Relaxed crystal structures

Mg3RhO6 (Ia-3), relaxed in r2SCAN:
{"group": "Ia-3", "cell": {"a": 9.447}, "sites": [["Rh", "8b", 0.25, 0.25, 0.25], ["Mg", "24d", 0.4594, 0, 0.25], ["O", "48e", 0.3838, 0.1681, 0.3817]]}

Ga3MoO6 (Ia-3), relaxed in r2SCAN:
{"group": "Ia-3", "cell": {"a": 9.441}, "sites": [["Mo", "8b", 0.25, 0.25, 0.25], ["Ga", "24d", 0.4824, 0, 0.25], ["O", "48e", 0.4036, 0.1435, 0.3727]]}

Mg3OsO6 (Ia-3), relaxed in r2SCAN:
{"group": "Ia-3", "cell": {"a": 9.481}, "sites": [["Os", "8b", 0.25, 0.25, 0.25], ["Mg", "24d", 0.461, 0, 0.25], ["O", "48e", 0.3814, 0.1691, 0.3827]]}
